Relaxed surfaces of La4Zn3Bi8 (I-42m)

Miller indices refer to the conventional cell with roughly a = 6.6 Å, c = 20.3 Å. A slab's termination, or an adsorbate's site, needn't be the most stable one. Unless it was free, the lattice is the bulk crystal's, which may come from another functional.

A (101) slab with H added as an adsorbate (32 Bi, 1 H, 16 La and 12 Zn atoms), relaxed in RPBE with the first 43 atoms held:
61
Lattice="6.6449 0 0 0 21.9973 0 0 0 28.309" pbc="T T F"
Zn 2.162 0.266 5.619
Bi 4.911 21.189 7.646
Bi 1.581 10.152 7.738
La 1.529 19.907 7.713
La 4.883 9.04 7.819
Bi 3.36 5.897 8.102
Bi 6.457 5.939 8.117
Bi 0.018 16.811 8.076
Bi 3.125 16.852 8.083
Bi 1.611 1.958 8.515
Bi 4.922 12.755 8.533
La 4.952 2.889 9.024
La 1.619 13.842 9.043
Zn 3.221 21.977 9.794
Zn 6.611 21.992 9.779
Zn 3.203 10.976 9.91
Zn 6.615 10.965 9.935
La 4.928 18.969 10.345
La 1.618 7.952 10.436
Bi 1.609 19.779 10.935
Bi 4.936 8.788 11.014
Bi 3.291 5.007 11.247
Bi 3.243 16.023 11.238
Bi 6.602 16.001 11.236
Bi 6.571 5.028 11.258
Bi 4.898 1.127 11.92
La 1.578 2.051 11.995
Bi 1.565 12.195 12.016
La 4.888 13.037 12.024
Zn 3.182 10.018 12.934
Zn 6.505 20.971 12.875
La 4.9 6.941 13.814
La 1.566 17.951 13.785
Bi 4.888 18.793 13.793
Bi 1.576 7.865 13.889
Bi 3.248 3.963 14.551
Bi 6.614 3.984 14.562
Bi 3.28 14.988 14.573
Bi 6.566 14.966 14.571
Bi 1.614 0.203 14.795
Bi 4.931 11.21 14.874
La 4.94 1.039 15.373
La 1.605 12.02 15.464
Zn 3.286 20.023 15.875
Zn 6.534 20.014 15.892
Zn 3.292 9.004 16.022
Zn 6.542 9.019 16.013
La 1.63 6.126 16.778
La 4.947 17.149 16.754
Bi 4.932 7.047 17.307
Bi 1.601 18.213 17.265
Bi 0.015 3.158 17.567
Bi 6.445 14.136 17.698
Bi 3.349 14.18 17.706
Bi 3.139 2.939 17.81
La 1.576 21.941 18.031
La 4.851 11.084 18.093
Bi 4.915 20.851 18.054
Bi 1.591 9.784 18.164
H 2.452 1.731 19.314
Zn 5.465 8.743 20.204

A (101) slab with H added as an adsorbate (32 Bi, 1 H, 16 La and 12 Zn atoms), relaxed in RPBE with the first 43 atoms held:
61
Lattice="6.6449 0 0 0 21.9973 0 0 0 28.309" pbc="T T F"
Zn 2.162 0.266 5.619
Bi 4.911 21.189 7.646
Bi 1.581 10.152 7.738
La 1.529 19.907 7.713
La 4.883 9.04 7.819
Bi 3.36 5.897 8.102
Bi 6.457 5.939 8.117
Bi 0.018 16.811 8.076
Bi 3.125 16.852 8.083
Bi 1.611 1.958 8.515
Bi 4.922 12.755 8.533
La 4.952 2.889 9.024
La 1.619 13.842 9.043
Zn 3.221 21.977 9.794
Zn 6.611 21.992 9.779
Zn 3.203 10.976 9.91
Zn 6.615 10.965 9.935
La 4.928 18.969 10.345
La 1.618 7.952 10.436
Bi 1.609 19.779 10.935
Bi 4.936 8.788 11.014
Bi 3.291 5.007 11.247
Bi 3.243 16.023 11.238
Bi 6.602 16.001 11.236
Bi 6.571 5.028 11.258
Bi 4.898 1.127 11.92
La 1.578 2.051 11.995
Bi 1.565 12.195 12.016
La 4.888 13.037 12.024
Zn 3.182 10.018 12.934
Zn 6.505 20.971 12.875
La 4.9 6.941 13.814
La 1.566 17.951 13.785
Bi 4.888 18.793 13.793
Bi 1.576 7.865 13.889
Bi 3.248 3.963 14.551
Bi 6.614 3.984 14.562
Bi 3.28 14.988 14.573
Bi 6.566 14.966 14.571
Bi 1.614 0.203 14.795
Bi 4.931 11.21 14.874
La 4.94 1.039 15.373
La 1.605 12.02 15.464
Zn 3.295 20.034 15.863
Zn 6.522 20.024 15.889
Zn 6.485 8.995 16.012
Zn 3.362 8.922 16.089
La 4.941 17.182 16.749
La 1.595 6.043 16.777
Bi 4.935 6.626 17.242
Bi 1.599 18.249 17.272
Bi 3.12 3.038 17.682
Bi 0.044 3.071 17.702
Bi 3.322 14.244 17.727
Bi 6.454 14.213 17.72
La 1.561 21.919 17.989
La 4.852 11.26 18.117
Bi 4.902 20.841 18.074
Bi 1.662 9.891 18.204
Zn 6.024 8.437 18.917
H 5.222 9.557 19.831

A (101) slab (32 Bi, 16 La and 12 Zn atoms), relaxed in RPBE with the first 43 atoms held:
60
Lattice="6.6449 0 0 0 21.9973 0 0 0 28.309" pbc="T T F"
Zn 2.162 0.266 5.619
Bi 4.911 21.189 7.646
Bi 1.581 10.152 7.738
La 1.529 19.907 7.713
La 4.883 9.04 7.819
Bi 3.36 5.897 8.102
Bi 6.457 5.939 8.117
Bi 0.018 16.811 8.076
Bi 3.125 16.852 8.083
Bi 1.611 1.958 8.515
Bi 4.922 12.755 8.533
La 4.952 2.889 9.024
La 1.619 13.842 9.043
Zn 3.221 21.977 9.794
Zn 6.611 21.992 9.779
Zn 3.203 10.976 9.91
Zn 6.615 10.965 9.935
La 4.928 18.969 10.345
La 1.618 7.952 10.436
Bi 1.609 19.779 10.935
Bi 4.936 8.788 11.014
Bi 3.291 5.007 11.247
Bi 3.243 16.023 11.238
Bi 6.602 16.001 11.236
Bi 6.571 5.028 11.258
Bi 4.898 1.127 11.92
La 1.578 2.051 11.995
Bi 1.565 12.195 12.016
La 4.888 13.037 12.024
Zn 3.182 10.018 12.934
Zn 6.505 20.971 12.875
La 4.9 6.941 13.814
La 1.566 17.951 13.785
Bi 4.888 18.793 13.793
Bi 1.576 7.865 13.889
Bi 3.248 3.963 14.551
Bi 6.614 3.984 14.562
Bi 3.28 14.988 14.573
Bi 6.566 14.966 14.571
Bi 1.614 0.203 14.795
Bi 4.931 11.21 14.874
La 4.94 1.039 15.373
La 1.605 12.02 15.464
Zn 3.298 20.025 15.874
Zn 6.518 20.014 15.898
Zn 3.283 8.999 16.029
Zn 6.547 9.011 16.017
La 1.63 6.102 16.775
La 4.942 17.145 16.754
Bi 4.933 7.034 17.294
Bi 1.599 18.241 17.277
Bi 0.043 3.101 17.68
Bi 3.129 3.056 17.663
Bi 6.443 14.141 17.699
Bi 3.347 14.185 17.707
La 1.559 21.945 17.986
La 4.85 11.083 18.09
Bi 4.902 20.85 18.076
Bi 1.587 9.807 18.167
Zn 5.465 8.729 20.184
